Relaxed structures from a DFT study of Fe at the Σ3 (111)[1-10] symmetric tilt grain boundary in bcc Mo

They can include metastable forms and reference structures, such as a clean host or a free molecule. Learned potentials proposed many of the starting structures, and made any amorphous part.

A periodic cell (1 Fe and 119 Mo atoms, net moment 2.8 μB), relaxed in r2SCAN with the first 20 atoms held:
120
Lattice="8.9117 0 0 4.4559 7.7178 0 0 0 27.8113" pbc="T T T"
Mo 3.343 1.931 0.007
Mo 7.799 1.931 0.007
Mo 5.571 5.79 0.007
Mo 10.027 5.79 0.007
Mo 1.059 0.777 1.217
Mo 5.514 0.777 1.217
Mo 3.287 4.636 1.217
Mo 7.742 4.636 1.217
Mo 5.517 3.34 1.918
Mo 9.973 3.34 1.918
Mo 7.745 7.199 1.918
Mo 12.201 7.199 1.918
Mo 5.622 3.091 25.906
Mo 10.078 3.091 25.906
Mo 7.85 6.95 25.906
Mo 12.306 6.95 25.906
Mo 1.17 0.511 26.603
Mo 5.626 0.511 26.603
Mo 3.398 4.37 26.603
Mo 7.854 4.37 26.603
Mo 3.284 2.065 2.861
Mo 7.74 2.065 2.86
Mo 5.512 5.924 2.861
Mo 9.968 5.924 2.862
Mo 1.06 0.772 3.793
Mo 5.515 0.772 3.794
Mo 3.286 4.632 3.793
Mo 7.744 4.632 3.793
Mo 9.968 3.35 4.684
Mo 5.512 3.352 4.678
Mo 7.738 7.213 4.686
Mo 12.198 7.213 4.685
Mo 3.283 2.064 5.586
Mo 7.738 2.064 5.587
Mo 5.511 5.922 5.586
Mo 9.967 5.923 5.588
Mo 1.054 0.781 6.524
Mo 5.511 0.78 6.507
Mo 3.283 4.637 6.506
Mo 7.738 4.637 6.506
Mo 5.51 3.354 7.408
Mo 9.966 3.351 7.412
Mo 7.736 7.213 7.412
Mo 12.196 7.213 7.412
Mo 3.303 2.08 8.349
Mo 5.51 5.908 8.345
Mo 9.965 5.928 8.326
Mo 7.715 2.081 8.351
Mo 1.051 0.784 9.241
Mo 5.508 0.787 9.24
Mo 3.284 4.639 9.236
Mo 7.732 4.638 9.238
Mo 9.966 3.342 10.113
Fe 5.51 3.35 10.076
Mo 7.739 7.206 10.115
Mo 12.196 7.207 10.115
Mo 9.963 5.928 11.046
Mo 3.283 2.068 11.059
Mo 7.73 2.071 11.063
Mo 5.508 5.936 11.053
Mo 3.301 4.62 11.944
Mo 7.724 4.619 11.95
Mo 1.057 0.768 11.996
Mo 5.513 0.789 11.957
Mo 5.503 3.365 12.666
Mo 9.966 3.362 12.689
Mo 7.746 7.203 12.695
Mo 12.182 7.201 12.695
Mo 3.344 1.927 13.904
Mo 7.796 1.925 13.905
Mo 5.568 5.778 13.9
Mo 10.024 5.789 13.87
Mo 5.632 3.073 15.091
Mo 10.086 3.068 15.109
Mo 7.849 6.939 15.12
Mo 12.322 6.939 15.118
Mo 1.172 0.509 15.829
Mo 5.627 0.508 15.815
Mo 3.401 4.369 15.812
Mo 7.855 4.37 15.812
Mo 10.088 5.645 16.745
Mo 3.407 1.791 16.755
Mo 7.858 1.79 16.756
Mo 5.632 5.641 16.756
Mo 5.628 3.081 17.681
Mo 10.084 3.082 17.688
Mo 7.856 6.94 17.691
Mo 12.312 6.94 17.691
Mo 1.176 0.501 18.58
Mo 5.632 0.499 18.579
Mo 3.403 4.361 18.58
Mo 7.862 4.361 18.58
Mo 3.404 1.792 19.484
Mo 7.858 1.792 19.484
Mo 5.631 5.649 19.485
Mo 10.087 5.65 19.483
Mo 5.63 3.077 20.402
Mo 10.085 3.076 20.405
Mo 7.857 6.936 20.405
Mo 12.314 6.936 20.405
Mo 1.174 0.504 21.312
Mo 5.63 0.504 21.311
Mo 3.401 4.363 21.311
Mo 7.858 4.363 21.311
Mo 3.402 1.789 22.233
Mo 7.857 1.789 22.233
Mo 5.629 5.647 22.233
Mo 10.085 5.647 22.232
Mo 5.629 3.077 23.137
Mo 10.085 3.077 23.137
Mo 7.857 6.935 23.137
Mo 12.313 6.936 23.137
Mo 1.17 0.513 24.029
Mo 5.626 0.513 24.029
Mo 3.398 4.372 24.029
Mo 7.854 4.373 24.029
Mo 3.4 1.792 24.96
Mo 7.856 1.792 24.96
Mo 5.628 5.65 24.96
Mo 10.084 5.65 24.961

A periodic cell (1 Fe and 119 Mo atoms, net moment 2.6 μB), relaxed in r2SCAN with the first 20 atoms held:
120
Lattice="8.9117 0 0 4.4559 7.7178 0 0 0 27.8113" pbc="T T T"
Mo 3.343 1.931 0.007
Mo 7.799 1.931 0.007
Mo 5.571 5.79 0.007
Mo 10.027 5.79 0.007
Mo 1.059 0.777 1.217
Mo 5.514 0.777 1.217
Mo 3.287 4.636 1.217
Mo 7.742 4.636 1.217
Mo 5.517 3.34 1.918
Mo 9.973 3.34 1.918
Mo 7.745 7.199 1.918
Mo 12.201 7.199 1.918
Mo 5.622 3.091 25.906
Mo 10.078 3.091 25.906
Mo 7.85 6.95 25.906
Mo 12.306 6.95 25.906
Mo 1.17 0.511 26.603
Mo 5.626 0.511 26.603
Mo 3.398 4.37 26.603
Mo 7.854 4.37 26.603
Mo 3.283 2.067 2.864
Mo 7.739 2.067 2.862
Mo 5.511 5.927 2.864
Mo 9.967 5.927 2.863
Mo 1.058 0.777 3.793
Mo 5.513 0.777 3.793
Mo 3.286 4.636 3.793
Mo 7.741 4.637 3.793
Mo 5.51 3.359 4.687
Mo 9.965 3.359 4.687
Mo 7.738 7.217 4.688
Mo 12.193 7.218 4.688
Mo 3.28 2.072 5.591
Mo 7.736 2.071 5.59
Mo 5.506 5.931 5.59
Mo 9.965 5.931 5.59
Mo 1.053 0.789 6.511
Mo 5.506 0.789 6.512
Mo 3.279 4.645 6.512
Mo 7.735 4.646 6.512
Mo 5.508 3.365 7.419
Mo 9.96 3.365 7.42
Mo 7.734 7.221 7.417
Mo 12.19 7.222 7.423
Mo 3.277 2.081 8.339
Mo 7.733 2.079 8.337
Mo 5.503 5.942 8.338
Mo 9.962 5.942 8.338
Mo 1.052 0.8 9.247
Mo 5.496 0.799 9.246
Mo 3.275 4.649 9.246
Mo 7.731 4.655 9.245
Mo 5.51 3.363 10.134
Mo 9.957 3.364 10.135
Mo 7.734 7.215 10.137
Mo 12.188 7.221 10.143
Mo 3.273 2.09 11.094
Mo 7.728 2.083 11.063
Mo 5.495 5.951 11.066
Mo 9.962 5.951 11.066
Mo 1.061 0.799 12.024
Mo 5.49 0.801 12.032
Mo 3.276 4.647 12.021
Mo 7.735 4.648 12.012
Mo 5.51 3.377 12.699
Mo 9.941 3.378 12.707
Mo 7.728 7.229 12.689
Mo 12.185 7.233 12.705
Fe 3.347 1.934 13.913
Mo 7.796 1.922 13.907
Mo 5.564 5.788 13.917
Mo 10.034 5.79 13.914
Mo 5.645 3.058 15.124
Mo 10.09 3.056 15.131
Mo 7.865 6.892 15.112
Mo 12.322 6.91 15.114
Mo 1.19 0.495 15.797
Mo 5.63 0.492 15.8
Mo 3.407 4.331 15.789
Mo 7.861 4.351 15.812
Mo 3.412 1.766 16.727
Mo 7.867 1.761 16.755
Mo 5.632 5.629 16.759
Mo 10.101 5.629 16.758
Mo 5.637 3.069 17.688
Mo 10.085 3.069 17.686
Mo 7.861 6.92 17.686
Mo 12.317 6.924 17.678
Mo 1.186 0.489 18.576
Mo 5.632 0.489 18.576
Mo 3.408 4.337 18.578
Mo 7.864 4.345 18.578
Mo 3.407 1.778 19.483
Mo 7.863 1.776 19.484
Mo 5.633 5.639 19.484
Mo 10.093 5.639 19.483
Mo 5.635 3.066 20.403
Mo 10.087 3.066 20.404
Mo 7.861 6.922 20.402
Mo 12.317 6.924 20.398
Mo 1.178 0.496 21.31
Mo 5.631 0.496 21.31
Mo 3.404 4.352 21.309
Mo 7.86 4.354 21.31
Mo 3.404 1.78 22.231
Mo 7.859 1.78 22.232
Mo 5.631 5.64 22.232
Mo 10.089 5.641 22.232
Mo 5.631 3.071 23.135
Mo 10.087 3.071 23.135
Mo 7.859 6.93 23.136
Mo 12.315 6.929 23.134
Mo 1.172 0.509 24.029
Mo 5.627 0.509 24.029
Mo 3.4 4.367 24.03
Mo 7.856 4.367 24.029
Mo 3.401 1.789 24.959
Mo 7.857 1.789 24.959
Mo 5.629 5.648 24.959
Mo 10.085 5.648 24.959

A slab (1 Fe and 119 Mo atoms, net moment 2.3 μB), relaxed in r2SCAN with the first 20 atoms held:
120
Lattice="8.9117 0 0 4.4559 7.7178 0 0 0 39.11" pbc="T T F"
Mo 5.629 3.098 18.113
Mo 10.085 3.098 18.113
Mo 7.857 6.957 18.113
Mo 12.313 6.957 18.113
Mo 1.177 0.522 18.783
Mo 5.633 0.522 18.783
Mo 3.405 4.381 18.783
Mo 7.861 4.381 18.783
Mo 3.335 1.945 20.019
Mo 7.791 1.945 20.019
Mo 5.563 5.804 20.019
Mo 10.019 5.804 20.019
Mo 1.04 0.786 21.205
Mo 5.496 0.786 21.205
Mo 3.268 4.644 21.205
Mo 7.724 4.644 21.205
Mo 5.498 3.351 21.928
Mo 9.954 3.351 21.928
Mo 7.726 7.21 21.928
Mo 12.182 7.21 21.928
Mo 3.405 1.798 6.502
Mo 7.861 1.798 6.502
Mo 5.633 5.657 6.502
Mo 10.089 5.657 6.502
Mo 5.633 3.089 7.222
Mo 10.089 3.089 7.222
Mo 7.861 6.948 7.222
Mo 12.317 6.948 7.222
Mo 1.177 0.515 7.932
Mo 5.633 0.515 7.932
Mo 3.405 4.374 7.932
Mo 7.861 4.374 7.932
Mo 3.406 1.803 8.953
Mo 7.861 1.803 8.953
Mo 5.633 5.662 8.953
Mo 10.089 5.662 8.953
Mo 5.633 3.089 9.841
Mo 10.089 3.089 9.841
Mo 7.861 6.948 9.841
Mo 12.317 6.948 9.841
Mo 1.178 0.518 10.788
Mo 5.634 0.518 10.788
Mo 3.406 4.377 10.788
Mo 7.862 4.377 10.788
Mo 3.405 1.805 11.691
Mo 7.862 1.805 11.691
Mo 5.634 5.664 11.691
Mo 10.089 5.664 11.69
Mo 5.634 3.089 12.614
Mo 10.09 3.089 12.614
Mo 7.862 6.948 12.614
Mo 12.318 6.948 12.614
Mo 1.178 0.516 13.51
Mo 5.634 0.516 13.509
Mo 3.406 4.375 13.509
Mo 7.862 4.375 13.509
Mo 3.407 1.801 14.419
Mo 7.862 1.801 14.419
Mo 5.635 5.659 14.419
Mo 10.09 5.66 14.42
Mo 5.635 3.089 15.32
Mo 10.091 3.089 15.32
Mo 7.863 6.948 15.32
Mo 12.319 6.948 15.32
Mo 1.176 0.524 16.22
Mo 5.632 0.524 16.22
Mo 3.404 4.383 16.22
Mo 7.859 4.383 16.22
Mo 3.407 1.801 17.154
Mo 7.863 1.801 17.153
Mo 5.635 5.661 17.153
Mo 10.091 5.66 17.153
Mo 3.264 2.073 22.864
Mo 7.723 2.073 22.864
Mo 5.494 5.934 22.864
Mo 9.95 5.932 22.865
Mo 1.042 0.782 23.799
Mo 5.498 0.781 23.798
Mo 3.269 4.641 23.798
Mo 7.726 4.641 23.798
Mo 5.494 3.359 24.677
Mo 9.95 3.358 24.683
Mo 7.721 7.218 24.683
Mo 12.178 7.218 24.683
Mo 3.269 2.072 25.586
Mo 7.719 2.072 25.586
Mo 5.494 5.926 25.586
Mo 9.95 5.929 25.588
Mo 1.039 0.783 26.493
Mo 5.495 0.783 26.496
Mo 3.266 4.642 26.496
Mo 7.724 4.642 26.496
Mo 5.495 3.357 27.409
Mo 9.951 3.356 27.408
Mo 7.722 7.217 27.408
Mo 12.18 7.217 27.408
Mo 3.264 2.069 28.324
Mo 7.726 2.069 28.324
Mo 5.495 5.933 28.324
Mo 9.951 5.93 28.331
Mo 1.039 0.783 29.262
Mo 5.495 0.78 29.261
Mo 3.265 4.642 29.26
Mo 7.725 4.642 29.26
Mo 5.495 3.355 30.124
Mo 9.951 3.344 30.159
Mo 7.712 7.219 30.158
Mo 12.19 7.22 30.158
Mo 3.297 2.082 31.145
Mo 7.693 2.083 31.145
Mo 5.495 5.894 31.146
Mo 9.951 5.926 31.104
Mo 1.039 0.785 31.881
Mo 5.495 0.752 31.874
Mo 3.242 4.654 31.872
Mo 7.748 4.655 31.872
Mo 9.951 3.334 32.609
Fe 5.495 3.352 32.553
Mo 7.708 7.218 32.608
Mo 12.194 7.217 32.608

A slab (1 Fe and 120 Mo atoms, net moment 2.9 μB), relaxed in r2SCAN with the first 20 atoms held:
121
Lattice="8.9117 0 0 4.4559 7.7178 0 0 0 39.11" pbc="T T F"
Mo 5.629 3.098 18.113
Mo 10.085 3.098 18.113
Mo 7.857 6.957 18.113
Mo 12.313 6.957 18.113
Mo 1.177 0.522 18.783
Mo 5.633 0.522 18.783
Mo 3.405 4.381 18.783
Mo 7.861 4.381 18.783
Mo 3.335 1.945 20.019
Mo 7.791 1.945 20.019
Mo 5.563 5.804 20.019
Mo 10.019 5.804 20.019
Mo 1.04 0.786 21.205
Mo 5.496 0.786 21.205
Mo 3.268 4.644 21.205
Mo 7.724 4.644 21.205
Mo 5.498 3.351 21.928
Mo 9.954 3.351 21.928
Mo 7.726 7.21 21.928
Mo 12.182 7.21 21.928
Mo 3.405 1.8 6.501
Mo 7.861 1.8 6.501
Mo 5.633 5.659 6.501
Mo 10.089 5.659 6.501
Mo 5.634 3.091 7.221
Mo 10.089 3.091 7.221
Mo 7.862 6.95 7.221
Mo 12.317 6.95 7.221
Mo 1.178 0.516 7.931
Mo 5.634 0.516 7.931
Mo 3.406 4.375 7.931
Mo 7.862 4.375 7.931
Mo 3.406 1.804 8.952
Mo 7.862 1.804 8.952
Mo 5.634 5.663 8.952
Mo 10.09 5.663 8.952
Mo 5.634 3.09 9.84
Mo 10.09 3.09 9.84
Mo 7.862 6.949 9.84
Mo 12.318 6.949 9.84
Mo 1.178 0.519 10.788
Mo 5.634 0.519 10.788
Mo 3.406 4.378 10.788
Mo 7.862 4.378 10.788
Mo 3.406 1.806 11.69
Mo 7.862 1.806 11.69
Mo 5.634 5.665 11.69
Mo 10.09 5.665 11.69
Mo 5.634 3.09 12.614
Mo 10.09 3.09 12.614
Mo 7.862 6.948 12.614
Mo 12.318 6.948 12.614
Mo 1.179 0.517 13.509
Mo 5.634 0.517 13.509
Mo 3.406 4.376 13.509
Mo 7.862 4.376 13.509
Mo 3.407 1.801 14.419
Mo 7.863 1.801 14.419
Mo 5.635 5.66 14.419
Mo 10.091 5.66 14.419
Mo 5.635 3.09 15.32
Mo 10.091 3.09 15.319
Mo 7.863 6.949 15.32
Mo 12.319 6.949 15.319
Mo 1.176 0.524 16.22
Mo 5.632 0.524 16.22
Mo 3.404 4.383 16.22
Mo 7.86 4.383 16.219
Mo 3.407 1.802 17.154
Mo 7.863 1.802 17.153
Mo 5.635 5.661 17.153
Mo 10.091 5.661 17.153
Mo 3.266 2.073 22.863
Mo 7.722 2.074 22.867
Mo 5.495 5.932 22.867
Mo 9.949 5.932 22.867
Mo 1.042 0.782 23.797
Mo 5.498 0.782 23.797
Mo 3.27 4.641 23.797
Mo 7.726 4.641 23.797
Mo 5.493 3.358 24.687
Mo 9.951 3.358 24.687
Mo 7.722 7.219 24.687
Mo 12.178 7.218 24.684
Mo 3.266 2.071 25.586
Mo 7.722 2.072 25.586
Mo 5.496 5.928 25.585
Mo 9.948 5.928 25.585
Mo 1.033 0.779 26.5
Mo 5.502 0.779 26.5
Mo 7.723 4.642 26.497
Mo 3.267 4.65 26.499
Mo 5.496 3.357 27.413
Mo 9.951 3.357 27.413
Mo 7.723 7.214 27.412
Mo 12.179 7.216 27.407
Mo 3.267 2.071 28.291
Mo 7.723 2.072 28.333
Mo 5.496 5.93 28.333
Mo 9.95 5.93 28.333
Mo 1.027 0.775 29.247
Mo 5.508 0.775 29.247
Mo 3.267 4.657 29.248
Mo 7.723 4.641 29.256
Mo 5.487 3.351 30.162
Mo 9.959 3.351 30.162
Mo 7.723 7.224 30.162
Mo 12.179 7.214 30.178
Mo 3.268 2.067 31.026
Mo 7.723 2.076 31.153
Mo 5.505 5.92 31.154
Mo 9.942 5.92 31.154
Mo 1.042 0.785 31.915
Mo 5.493 0.785 31.915
Mo 3.267 4.637 31.916
Mo 7.723 4.64 31.888
Mo 12.179 7.212 32.648
Mo 5.494 3.351 32.655
Mo 9.954 3.351 32.655
Mo 7.724 7.214 32.652
Fe 3.267 2.067 33.429

A slab (1 Fe and 119 Mo atoms, net moment 2 μB), relaxed in r2SCAN with the first 20 atoms held:
120
Lattice="8.9117 0 0 4.4559 7.7178 0 0 0 39.11" pbc="T T F"
Mo 5.629 3.098 18.113
Mo 10.085 3.098 18.113
Mo 7.857 6.957 18.113
Mo 12.313 6.957 18.113
Mo 1.177 0.522 18.783
Mo 5.633 0.522 18.783
Mo 3.405 4.381 18.783
Mo 7.861 4.381 18.783
Mo 3.335 1.945 20.019
Mo 7.791 1.945 20.019
Mo 5.563 5.804 20.019
Mo 10.019 5.804 20.019
Mo 1.04 0.786 21.205
Mo 5.496 0.786 21.205
Mo 3.268 4.644 21.205
Mo 7.724 4.644 21.205
Mo 5.498 3.351 21.928
Mo 9.954 3.351 21.928
Mo 7.726 7.21 21.928
Mo 12.182 7.21 21.928
Mo 3.402 1.791 6.5
Mo 7.857 1.791 6.501
Mo 5.629 5.649 6.501
Mo 10.085 5.65 6.5
Mo 5.63 3.082 7.221
Mo 10.086 3.082 7.221
Mo 7.858 6.941 7.221
Mo 12.314 6.941 7.221
Mo 1.174 0.508 7.931
Mo 5.63 0.508 7.931
Mo 3.402 4.367 7.931
Mo 7.858 4.367 7.931
Mo 3.403 1.797 8.952
Mo 7.859 1.797 8.952
Mo 5.631 5.656 8.952
Mo 10.087 5.656 8.952
Mo 5.631 3.083 9.84
Mo 10.087 3.083 9.84
Mo 7.859 6.942 9.84
Mo 12.315 6.942 9.84
Mo 1.175 0.512 10.787
Mo 5.631 0.512 10.787
Mo 3.403 4.371 10.787
Mo 7.859 4.371 10.787
Mo 3.403 1.8 11.69
Mo 7.859 1.8 11.69
Mo 5.631 5.659 11.69
Mo 10.087 5.659 11.69
Mo 5.632 3.084 12.614
Mo 10.088 3.084 12.614
Mo 7.86 6.943 12.614
Mo 12.316 6.943 12.614
Mo 1.177 0.512 13.509
Mo 5.633 0.512 13.509
Mo 3.405 4.371 13.509
Mo 7.86 4.371 13.509
Mo 3.405 1.797 14.419
Mo 7.861 1.797 14.419
Mo 5.633 5.656 14.419
Mo 10.089 5.656 14.419
Mo 5.634 3.087 15.319
Mo 10.09 3.087 15.319
Mo 7.862 6.946 15.319
Mo 12.318 6.946 15.319
Mo 1.175 0.522 16.22
Mo 5.631 0.522 16.219
Mo 3.403 4.381 16.219
Mo 7.859 4.381 16.219
Mo 3.407 1.801 17.153
Mo 7.862 1.801 17.153
Mo 5.635 5.66 17.153
Mo 10.09 5.659 17.153
Mo 3.266 2.073 22.866
Mo 7.721 2.073 22.866
Mo 5.493 5.931 22.866
Mo 9.949 5.932 22.866
Mo 1.041 0.781 23.797
Mo 5.496 0.782 23.8
Mo 3.269 4.64 23.801
Mo 7.723 4.64 23.801
Mo 5.492 3.358 24.687
Mo 9.948 3.357 24.687
Mo 7.719 7.218 24.687
Mo 12.177 7.218 24.687
Mo 3.264 2.069 25.59
Mo 7.72 2.069 25.59
Mo 5.492 5.929 25.59
Mo 9.948 5.928 25.584
Mo 1.036 0.782 26.498
Mo 5.492 0.781 26.496
Mo 3.263 4.64 26.496
Mo 7.721 4.64 26.496
Mo 5.492 3.355 27.416
Mo 9.948 3.367 27.407
Mo 7.73 7.208 27.408
Mo 12.165 7.208 27.408
Mo 3.261 2.068 28.328
Mo 7.721 2.068 28.328
Mo 5.491 5.93 28.327
Mo 9.947 5.928 28.334
Mo 1.035 0.78 29.21
Mo 5.491 0.781 29.271
Mo 3.264 4.638 29.271
Mo 7.718 4.638 29.271
Mo 9.946 3.33 30.145
Mo 5.491 3.353 30.144
Mo 7.698 7.223 30.145
Mo 12.195 7.223 30.145
Mo 3.256 2.059 31.176
Mo 7.724 2.059 31.176
Mo 5.49 5.928 31.177
Mo 9.946 5.923 31.175
Fe 1.034 0.777 31.758
Mo 5.49 0.768 31.891
Mo 3.253 4.642 31.891
Mo 7.727 4.642 31.891
Mo 5.49 3.346 32.587
Mo 9.946 3.287 32.573
Mo 7.665 7.235 32.574
Mo 12.227 7.235 32.575
